Relaxed structures from a DFT study of the gas-phase abstraction TaH3Cp2 + OH → TaH2Cp2 + H2O

They can include metastable forms and fragments. Learned potentials proposed many of the starting structures.

The products' complex (10 C, 14 H, 1 O and 1 Ta atoms, doublet), relaxed in ωB97X-D3(BJ):
26
pbc="F F F"
Ta -0.197 0.13 -0.439
C -1.284 -1.995 -0.122
H -2.263 -2.056 0.348
C -0.034 -2.016 0.559
H 0.101 -2.105 1.637
C 0.991 -1.903 -0.425
H 2.062 -1.921 -0.234
C 0.372 -1.793 -1.706
H 0.881 -1.702 -2.665
C -1.036 -1.857 -1.511
H -1.792 -1.796 -2.291
C 0.32 2.447 -0.853
H -0.268 3.036 -1.554
C 0.072 2.316 0.536
H -0.742 2.784 1.085
C 1.053 1.445 1.089
H 1.121 1.147 2.135
C 1.92 1.05 0.029
H 2.795 0.41 0.126
C 1.461 1.659 -1.177
H 1.913 1.564 -2.164
H -1.686 0.458 0.49
H -1.282 0.669 -1.73
H -1.341 0.084 2.17
O -1.155 -0.124 3.106
H -1.981 0.069 3.563

The products' complex (10 C, 14 H, 1 O and 1 Ta atoms, doublet), relaxed in ωB97X-D3(BJ):
26
pbc="F F F"
Ta 0.028 -0.121 -0.064
C -1.491 1.672 -0.405
H -1.725 2.027 -1.408
C -2.17 0.639 0.307
H -3.026 0.072 -0.054
C -1.555 0.502 1.587
H -1.847 -0.193 2.373
C -0.508 1.464 1.666
H 0.163 1.62 2.507
C -0.471 2.183 0.446
H 0.234 2.976 0.205
C -0.153 -1.276 -2.129
H -0.422 -0.751 -3.045
C -1.053 -1.877 -1.201
H -2.138 -1.901 -1.29
C -0.287 -2.471 -0.155
H -0.677 -3.019 0.702
C 1.088 -2.251 -0.452
H 1.93 -2.576 0.154
C 1.17 -1.518 -1.661
H 2.086 -1.181 -2.142
H 2.368 1.667 0.529
H 1.243 -0.336 1.211
H 1.352 0.849 -0.751
O 2.833 2.216 1.186
H 3.024 1.582 1.887
